Relaxed structures from a DFT study of randomly placed Si atoms on Co sites in CoSi2 (Fm-3m); 5.8 per 100 lattice sites, or 17% of the Co sites

They can include metastable forms, forms that only their symmetry keeps from distorting, and reference structures, such as a clean host or a free molecule. Many lattices were held, and may come from another functional. Learned potentials proposed many of the starting structures, and made any amorphous part.

A periodic cell (57 Co and 150 Si atoms), relaxed in PBEsol with the lattice free:
207
Lattice="5.405 -8.0758 8.0258 -10.799 -8.0772 -2.6843 8.1311 -8.1134 -10.7574" pbc="T T T"
Si -1.196 -14.933 -12.226
Co 0.059 -16.183 -10.767
Si -2.595 -13.47 -10.784
Si 5.43 -10.804 -10.786
Co 2.747 -13.463 -10.747
Si -1.275 -17.595 -9.46
Si 1.307 -17.645 -9.526
Si 1.321 -14.734 -9.513
Si -3.897 -14.925 -9.377
Si -1.216 -14.945 -9.384
Si 4.104 -14.679 -9.398
Si 1.38 -12.107 -9.422
Si -1.219 -12.008 -9.367
Si 3.894 -9.471 -9.424
Si 6.956 -9.482 -9.433
Si 4.005 -12.163 -9.321
Co 0.065 -18.914 -8.084
Co -2.606 -16.248 -8.08
Si 2.733 -16.187 -8.063
Si -5.383 -13.463 -8.07
Co 0.004 -13.475 -8.075
Co 5.439 -13.448 -8.054
Co -2.663 -10.774 -8.054
Co 2.712 -10.796 -8.068
Co 8.141 -10.817 -8.08
Si 5.413 -8.132 -8.068
Si 1.41 -20.313 -6.782
Si -1.337 -17.668 -6.813
Si -3.925 -14.951 -6.793
Si -1.295 -14.848 -6.822
Si -1.218 -12.01 -6.779
Si 1.424 -17.75 -6.728
Si 6.826 -14.842 -6.707
Si 1.397 -14.654 -6.731
Si 6.797 -12.16 -6.691
Si 9.494 -12.185 -6.745
Si 1.404 -12.085 -6.719
Si 4.086 -12.122 -6.701
Si -4.094 -11.909 -6.713
Si 6.874 -9.576 -6.673
Si 3.963 -9.529 -6.66
Si -1.336 -9.405 -6.729
Si 1.349 -9.429 -6.741
Si 3.886 -6.749 -6.739
Si 4.201 -17.638 -6.641
Si 4.197 -14.74 -6.632
Si -6.892 -12.017 -6.624
Co 2.78 -18.939 -5.397
Si 0.092 -16.22 -5.368
Co 5.444 -16.18 -5.409
Co 2.741 -13.483 -5.389
Co 8.146 -13.495 -5.393
Si -2.698 -13.42 -5.367
Co 0.056 -10.763 -5.374
Co 5.418 -10.768 -5.37
Co -5.49 -10.718 -5.407
Co -2.709 -8.105 -5.366
Co 2.708 -8.101 -5.37
Si 1.305 -20.17 -4.164
Si 4.259 -20.133 -4.17
Si 9.395 -17.437 -4.164
Si 6.801 -20.208 -4.085
Si 6.79 -17.526 -4.072
Si 6.793 -14.836 -4.057
Si 9.494 -14.836 -4.097
Si 12.182 -14.839 -4.124
Si 6.793 -12.18 -4.074
Si 9.488 -12.186 -4.067
Si -4.303 -12.062 -4.069
Si 1.439 -12.114 -4.06
Si 6.835 -9.552 -4.095
Si 3.965 -9.543 -4.087
Si -9.429 -9.423 -4.052
Si -4.19 -9.324 -4.149
Si -1.256 -9.349 -4.149
Si -4.063 -6.712 -4.077
Si -1.375 -6.724 -4.066
Si -1.36 -17.592 -3.963
Si 1.551 -17.617 -3.972
Si 4.132 -17.502 -4.039
Si 4.125 -14.844 -4.031
Si 4.095 -12.161 -4.045
Si -6.838 -12.067 -4.018
Si -1.115 -12.12 -4.044
Si -6.824 -9.394 -4.041
Si 1.371 -9.433 -4.04
Si 1.307 -6.733 -4.036
Si 3.861 -6.703 -4.019
Si 1.298 -4.03 -4.012
Si -1.298 -14.857 -3.885
Si -4.06 -14.801 -3.868
Si 1.513 -14.755 -3.948
Si -2.714 -10.806 -2.759
Co 0.063 -18.853 -2.748
Co 5.466 -18.856 -2.736
Co -2.694 -16.179 -2.697
Co 2.756 -16.187 -2.716
Co 8.136 -16.183 -2.722
Co -5.433 -13.454 -2.702
Co 0.065 -13.513 -2.692
Co 5.443 -13.478 -2.713
Co 10.834 -13.516 -2.715
Co -8.128 -10.767 -2.689
Co 8.138 -10.783 -2.701
Co -10.784 -8.084 -2.69
Co -5.424 -8.067 -2.713
Co 0.009 -8.079 -2.718
Si 5.37 -8.086 -2.688
Co -2.714 -5.403 -2.696
Co 2.656 -5.373 -2.677
Co 2.714 -10.807 -2.65
Si 12.208 -14.842 -1.548
Si 9.369 -14.743 -1.467
Si 6.855 -12.235 -1.465
Si -1.273 -6.669 -1.454
Si 1.41 -20.04 -1.404
Si 1.387 -17.463 -1.356
Si 4.104 -17.499 -1.382
Si 6.733 -17.507 -1.375
Si 4.096 -14.855 -1.368
Si 6.744 -14.865 -1.38
Si -1.328 -12.298 -1.362
Si 1.46 -12.261 -1.405
Si 4.03 -12.258 -1.431
Si -6.807 -12.113 -1.353
Si 9.495 -12.148 -1.402
Si -9.405 -9.448 -1.351
Si -6.79 -9.429 -1.396
Si -4.215 -9.425 -1.391
Si -1.289 -9.347 -1.44
Si 1.391 -9.347 -1.434
Si -6.738 -6.717 -1.378
Si -4.158 -6.661 -1.449
Si -4.117 -4.105 -1.45
Si -1.29 -4.106 -1.448
Si -1.293 -17.51 -1.348
Si -1.342 -14.861 -1.31
Si 1.412 -14.875 -1.335
Si -4.064 -14.813 -1.32
Si -4.154 -12.212 -1.274
Si 3.912 -9.461 -1.306
Si 6.895 -9.474 -1.345
Si 1.321 -6.702 -1.339
Si 3.921 -6.614 -1.26
Si 1.33 -4.017 -1.33
Co 0.021 -16.164 -0.038
Co 5.42 -16.177 -0.032
Co -2.701 -13.472 -0.037
Co 2.751 -13.509 -0.013
Co 8.103 -13.47 -0.044
Co -5.412 -10.783 -0.03
Si 0.032 -10.802 -0.013
Si 5.427 -10.826 0.014
Co 2.689 -8.078 -0.014
Si -2.712 -8.039 -0.017
Co -0.042 -5.384 -0.009
Si 9.404 -12.028 1.201
Si 1.355 -17.46 1.288
Si -1.389 -17.45 1.281
Si 4.07 -14.868 1.315
Si -4.058 -14.829 1.315
Si -1.342 -14.841 1.311
Si 1.351 -14.835 1.311
Si 6.707 -14.845 1.306
Si -6.751 -12.173 1.314
Si -4.079 -12.183 1.332
Si -4.067 -9.6 1.324
Si 1.362 -6.698 1.334
Si 1.372 -4.053 1.334
Si 6.825 -12.254 1.419
Si -1.457 -12.226 1.405
Si 1.453 -12.229 1.376
Si 4.006 -12.246 1.408
Si 1.427 -9.342 1.418
Si 4.004 -9.345 1.4
Si 6.832 -9.348 1.422
Si 4.041 -6.71 1.364
Si -1.275 -6.649 1.442
Si -1.257 -4.098 1.425
Si -1.335 -9.432 1.47
Co -2.715 -16.148 2.63
Co -5.399 -13.492 2.643
Co 0.003 -13.446 2.622
Co 2.728 -10.785 2.629
Co 8.093 -10.789 2.624
Co 5.401 -8.094 2.645
Co 5.402 -13.486 2.663
Co -2.696 -10.777 2.661
Co 0.004 -8.082 2.662
Co 2.695 -5.393 2.672
Si -4.032 -14.815 3.955
Si -1.356 -14.804 3.953
Si -4.036 -12.18 3.965
Si -1.318 -12.119 4.014
Si 1.352 -12.108 3.976
Si 4.051 -12.123 3.994
Si -1.317 -9.421 4.05
Si 1.379 -9.433 3.998
Si 4.052 -9.425 3.994
Si 6.742 -9.435 4.015
Si 1.359 -6.729 4.013
Si 4.047 -6.746 3.99
Co -2.672 -13.467 5.323
Co 0.032 -10.765 5.344
Co 5.378 -10.767 5.344
Co 2.702 -8.092 5.345
Si 4.149 -9.327 6.579

A periodic cell (57 Co and 150 Si atoms), relaxed in PBEsol with the lattice free:
207
Lattice="8.0808 8.0545 -5.3989 -10.7837 8.0975 -2.6484 -0.0547 8.1106 13.5003" pbc="T T T"
Si -2.715 16.137 -8.022
Si -4.148 14.737 -6.594
Si -1.264 14.735 -6.599
Co -0.022 10.774 -5.376
Co -2.703 13.449 -5.381
Si 1.316 9.409 -4.06
Si 4.026 6.688 -4.047
Si -4.015 9.435 -3.998
Si -1.349 9.435 -4.029
Si -6.713 12.138 -4.021
Si -4.039 12.116 -3.993
Si -1.356 12.119 -4.008
Si 1.291 12.109 -4.038
Si 3.89 12.124 -3.992
Si -4.034 14.796 -3.981
Si -1.37 14.795 -3.983
Si 1.313 14.796 -4.007
Si 3.935 9.313 -3.934
Si 6.716 9.378 -3.875
Si -6.617 9.509 -3.924
Co 2.718 5.356 -2.716
Co 0.007 8.067 -2.684
Co 5.381 8.056 -2.693
Co -8.065 10.736 -2.689
Co 2.67 10.736 -2.69
Co -2.695 10.783 -2.655
Co -5.372 13.456 -2.684
Co -0.016 13.453 -2.659
Co -5.39 8.091 -2.646
Co -2.704 16.137 -2.65
Si -1.327 9.427 -1.506
Si -4.143 4.125 -1.4
Si -1.255 4.098 -1.43
Si 1.409 4.055 -1.375
Si -4.134 6.697 -1.382
Si -1.241 6.678 -1.412
Si 1.408 6.698 -1.401
Si 4.066 6.688 -1.368
Si 1.438 9.315 -1.421
Si -4.139 9.539 -1.402
Si -6.689 12.087 -1.365
Si -1.457 12.231 -1.391
Si 1.41 12.17 -1.436
Si 1.304 14.827 -1.373
Si -6.747 6.756 -1.288
Si -6.728 9.422 -1.27
Si 4.079 9.397 -1.333
Si 6.75 9.357 -1.301
Si 4.039 12.034 -1.336
Si -4.066 12.155 -1.307
Si -4.057 14.812 -1.323
Si -1.364 14.821 -1.334
Si -4.028 17.464 -1.299
Si -1.379 17.477 -1.315
Si -9.316 9.488 -1.219
Si -2.721 2.681 -0.005
Co -5.412 5.395 0.016
Co 0.034 5.361 -0.023
Si -2.7 8.137 0.042
Co 2.734 8.052 -0.023
Co 5.422 10.747 -0.002
Co -5.387 10.776 0.037
Co -8.025 13.39 -0.04
Co 2.709 13.42 -0.014
Co -2.725 13.495 0.048
Co -5.411 16.159 0.04
Co -0.016 16.152 0.028
Co -8.086 8.079 0.056
Si -0.029 10.774 0.051
Co -2.712 18.838 0.064
Si 1.496 6.604 1.206
Si -6.675 14.723 1.248
Si 1.333 14.794 1.176
Si 1.405 3.983 1.276
Si -1.348 6.559 1.288
Si 4.109 6.69 1.284
Si 1.543 9.387 1.321
Si 4.097 9.394 1.319
Si -9.315 11.995 1.266
Si 4.077 12.033 1.348
Si -1.47 14.927 1.298
Si 1.195 17.61 1.313
Si -1.229 4.041 1.367
Si -4.162 6.684 1.402
Si -9.436 9.388 1.429
Si -6.771 9.437 1.391
Si -6.728 12.085 1.397
Si 1.493 12.121 1.369
Si -4.156 12.215 1.382
Si -1.566 12.202 1.433
Si 4.008 14.612 1.393
Si -4.08 14.84 1.4
Si -4.057 17.502 1.371
Si -1.387 17.515 1.374
Si -1.397 20.184 1.405
Si -4.178 9.57 1.481
Si -1.559 9.631 1.528
Si 6.664 11.987 1.451
Co -2.719 5.307 2.617
Co 0.02 2.658 2.671
Co -5.373 8.1 2.738
Si -0.041 8.096 2.657
Co -8.108 10.78 2.744
Co 2.694 10.77 2.725
Co 5.379 13.422 2.725
Co -5.481 13.53 2.746
Si 2.638 16.155 2.74
Co -2.841 10.915 2.815
Si -0.019 13.523 2.762
Co -2.718 16.168 2.754
Co -5.432 18.849 2.753
Co -0.054 18.852 2.769
Co -2.747 21.557 2.776
Si 1.442 6.561 3.831
Si -1.424 3.904 3.946
Si 4.133 9.485 3.944
Si -4.133 6.616 3.959
Si -1.506 6.633 3.963
Si -4.149 17.429 3.99
Si -1.344 17.463 4.013
Si -1.317 20.242 4.026
Si -4.197 20.272 4.021
Si -6.785 9.45 4.074
Si -4.228 9.593 4.067
Si -1.452 9.625 4.102
Si 1.276 9.609 4.06
Si -6.791 12.146 4.085
Si 4.025 12.12 4.087
Si 6.724 12.073 4.058
Si 4.089 14.716 4.145
Si -4.11 14.836 4.087
Si 6.683 14.814 4.075
Si -6.749 17.61 4.141
Si -9.369 12.016 4.186
Si 1.411 12.11 4.152
Si -4.173 12.239 4.152
Si -1.532 12.181 4.217
Si -6.719 14.783 4.156
Si -1.482 14.917 4.22
Si 1.226 17.609 4.2
Si 1.275 14.895 4.313
Si 2.631 8.065 5.333
Si 0.01 5.347 5.365
Si -2.798 8.119 5.438
Co -0.073 10.852 5.412
Co 2.646 13.5 5.433
Co -5.447 16.217 5.432
Co 5.328 16.171 5.393
Si -2.771 18.87 5.44
Co 2.647 18.867 5.438
Co -0.073 21.557 5.443
Co -5.486 10.849 5.481
Co -8.151 13.522 5.458
Co -2.773 13.555 5.476
Co -0.089 16.229 5.49
Si 6.587 14.75 6.678
Si -6.695 14.781 6.715
Si 3.883 17.413 6.694
Si -6.723 17.633 6.717
Si 1.227 9.558 6.794
Si -4.114 9.681 6.815
Si 3.972 12.141 6.754
Si -6.81 12.179 6.825
Si -4.127 12.242 6.81
Si -1.412 12.226 6.818
Si 1.276 12.201 6.804
Si -9.573 14.773 6.758
Si -1.412 14.847 6.843
Si 1.284 14.848 6.844
Si 3.964 14.814 6.803
Si -4.091 14.862 6.817
Si 1.291 17.546 6.828
Si 1.281 20.211 6.784
Si -1.388 6.728 6.887
Si 1.308 6.767 6.882
Si -1.374 9.603 6.859
Si -4.162 17.444 6.886
Si -1.346 17.467 6.894
Si -4.187 20.281 6.878
Si -1.338 20.276 6.873
Co -0.061 8.127 8.093
Co 2.633 10.783 8.092
Co -2.758 10.88 8.15
Co -0.053 13.513 8.146
Co 5.35 13.468 8.095
Si -8.115 16.198 8.121
Co 2.652 16.181 8.128
Co -5.436 18.865 8.131
Co -5.471 13.549 8.158
Co -2.756 16.211 8.152
Si -1.416 9.483 9.432
Si 1.213 9.548 9.386
Si 3.971 12.149 9.447
Si -4.016 9.584 9.535
Si -6.766 12.168 9.492
Si -4.102 12.221 9.48
Si -1.398 12.195 9.471
Si 1.296 12.176 9.455
Si -9.483 14.737 9.516
Si 1.305 14.834 9.475
Si -4.075 14.87 9.483
Si -1.403 14.852 9.464
Si -6.702 14.786 9.603
Co -0.05 10.793 10.808
Co -2.75 13.525 10.874
Si -1.416 9.452 12
Si 1.313 9.582 12.137

A periodic cell (57 Co and 150 Si atoms), relaxed in PBEsol with the lattice free:
207
Lattice="10.7446 -2.6413 8.1277 2.7036 13.3862 0.0354 -5.3889 2.7097 13.59" pbc="T T T"
Si 1.428 1.266 1.444
Si 1.341 4.176 1.368
Si 1.376 6.739 1.372
Si 1.401 9.37 1.38
Si 4.129 11.978 1.518
Co 2.704 0.018 2.736
Si -0.024 2.678 2.742
Co 2.695 5.355 2.709
Co 5.376 8.034 2.747
Co 2.692 10.734 2.732
Si 1.372 6.71 4.05
Si 4.058 1.357 4.099
Si 4.055 4.028 4.095
Si 4.038 6.702 4.072
Si 6.722 6.713 4.07
Si 1.375 9.395 4.056
Si 4.046 9.383 4.08
Si 6.724 9.384 4.088
Si 1.374 12.046 4.102
Si 4.036 12.046 4.107
Si 6.749 12.06 4.115
Si -1.482 1.287 4.168
Si 1.447 1.28 4.171
Si 1.458 4.088 4.158
Co 5.373 0.022 5.421
Co 2.695 2.687 5.429
Co 0.028 5.307 5.413
Co 5.37 5.371 5.438
Co 2.673 8.042 5.414
Co 8.068 8.047 5.441
Co 0 10.731 5.449
Co 5.374 10.734 5.418
Co 2.68 13.438 5.419
Si 6.692 -1.314 6.75
Si 6.616 3.937 6.668
Si 9.475 3.954 6.682
Si -1.307 6.567 6.715
Si 1.427 6.597 6.658
Si 4.016 6.707 6.742
Si 6.63 6.798 6.656
Si 9.504 6.812 6.678
Si 4.044 9.398 6.714
Si 6.73 9.434 6.712
Si 1.439 9.467 6.663
Si 1.338 12.117 6.735
Si 4.04 12.08 6.719
Si 6.716 12.077 6.744
Si 6.688 1.34 6.76
Si -1.36 1.363 6.77
Si 1.332 1.356 6.762
Si 4.031 1.355 6.765
Si 9.362 1.371 6.775
Si -1.32 3.983 6.808
Si 1.35 3.981 6.813
Si 3.996 4.042 6.762
Si 9.384 9.425 6.756
Co 2.677 0.018 8.097
Co 8.041 0.026 8.119
Co 5.356 2.707 8.134
Co 10.727 2.729 8.138
Si 8.077 5.362 8.087
Si 0.048 8.015 8.132
Co 5.365 8.072 8.086
Co 10.752 8.064 8.131
Co 2.67 10.727 8.095
Co 8.058 10.745 8.125
Co -0.013 2.667 8.155
Co 2.661 5.39 8.151
Si 13.433 10.727 8.156
Co -0.013 13.422 8.156
Si 6.707 9.431 9.303
Si 1.324 12.081 9.317
Si 4.045 12.061 9.3
Si -1.444 1.428 9.412
Si 1.408 1.415 9.402
Si 9.307 1.423 9.382
Si 3.914 3.952 9.402
Si 3.964 6.788 9.383
Si 6.645 6.786 9.373
Si 3.997 9.357 9.379
Si 9.467 9.493 9.404
Si 6.795 12.15 9.401
Si 9.222 -1.305 9.487
Si 6.676 1.322 9.459
Si 4.015 1.354 9.453
Si 6.716 3.887 9.468
Si -1.314 4.025 9.505
Si 1.302 4.033 9.488
Si 9.554 6.733 9.486
Si 1.46 9.41 9.53
Si 9.369 12.087 9.497
Si -1.415 12.17 9.46
Si 9.505 3.997 9.587
Si -1.376 6.644 9.591
Si 1.436 6.64 9.623
Si 12.015 9.314 9.591
Si -1.4 9.386 9.58
Co 5.328 0.008 10.835
Co 2.638 2.683 10.85
Co 8.084 2.687 10.84
Co 10.757 5.406 10.85
Co -2.67 2.687 10.873
Co 0.025 5.399 10.871
Si 5.357 5.38 10.872
Co -2.668 8.048 10.912
Co 2.733 8.095 10.884
Si 8.047 8.099 10.891
Co 10.724 10.744 10.875
Si 5.377 10.751 10.897
Si 2.688 13.357 10.903
Si 0.032 10.817 10.964
Si 3.956 1.308 12.107
Si 6.746 1.28 12.088
Si -4.039 4.036 12.065
Si -1.261 3.999 12.127
Si 3.818 4.049 12.202
Si 9.491 4.038 12.208
Si 1.302 4.063 12.244
Si 6.937 4.051 12.221
Si -1.217 6.787 12.188
Si -1.279 14.689 12.175
Si -1.417 1.421 12.346
Si 9.329 1.429 12.321
Si 1.374 1.456 12.328
Si 1.352 6.726 12.262
Si 9.525 6.659 12.297
Si 3.951 6.788 12.337
Si 9.473 9.517 12.341
Si 9.379 12.086 12.254
Si 6.731 6.722 12.409
Si -1.432 9.364 12.365
Si 1.433 9.351 12.367
Si 3.989 9.362 12.388
Si -1.422 12.168 12.413
Si 6.797 12.157 12.37
Si 6.721 9.421 12.476
Si 1.329 12.116 12.531
Si 4.071 12.1 12.49
Co 7.998 0.072 13.571
Co -0.032 2.719 13.588
Si 5.379 2.74 13.56
Si -2.676 5.4 13.572
Co 2.657 5.39 13.618
Co 8.125 5.39 13.634
Co 0.007 8.09 13.591
Co -2.689 10.75 13.623
Co 5.406 13.481 13.648
Co 5.377 8.042 13.677
Co 2.706 10.762 13.682
Co 8.052 10.771 13.654
Co -0.021 13.469 13.686
Si 3.912 6.815 14.929
Si 9.392 6.842 14.901
Si 6.786 1.316 15.033
Si 1.301 1.39 14.997
Si -1.269 3.978 15.044
Si 1.29 4.056 14.968
Si 3.849 4.054 14.976
Si 6.874 4.064 14.98
Si 1.323 6.744 14.973
Si -1.259 6.833 15.025
Si 6.808 6.804 14.968
Si -1.333 9.438 14.994
Si 1.331 9.421 15.01
Si 4.042 9.441 15.043
Si 9.409 9.439 14.958
Si -1.349 12.067 15.019
Si 6.724 12.096 15.028
Si 9.383 12.107 14.968
Si 1.377 14.749 15.039
Si 3.941 1.319 15.056
Si 6.726 9.441 15.056
Si 1.346 12.097 15.078
Si 4.054 12.112 15.066
Co 5.367 0.078 16.303
Co 2.662 2.727 16.319
Co 8.1 2.735 16.305
Co -0.035 5.407 16.288
Co 2.675 8.074 16.325
Si 5.361 5.397 16.355
Co 8.089 8.056 16.361
Co 5.391 10.761 16.354
Co 2.703 13.434 16.366
Si 6.708 1.379 17.626
Si 1.286 6.746 17.636
Si 1.321 1.383 17.677
Si 4.009 1.369 17.663
Si 6.797 3.986 17.737
Si 1.284 4.067 17.66
Si 3.915 6.845 17.745
Si 6.701 9.449 17.699
Si 4.011 9.452 17.656
Si 4.038 12.106 17.705
Si 6.724 12.109 17.672
Si 9.389 12.119 17.659
Si 3.896 3.978 17.757
Si 6.764 6.836 17.787
Co 5.364 2.749 18.999
Co 2.658 5.409 18.995
Co 5.362 8.082 19.021
Co 8.088 10.757 19.041
Co 5.398 13.435 19.055
Si 3.915 1.48 20.271
Si 6.6 4.175 20.31
Si 6.634 12.003 20.291
Si 6.711 6.79 20.418
Si 6.717 9.411 20.378
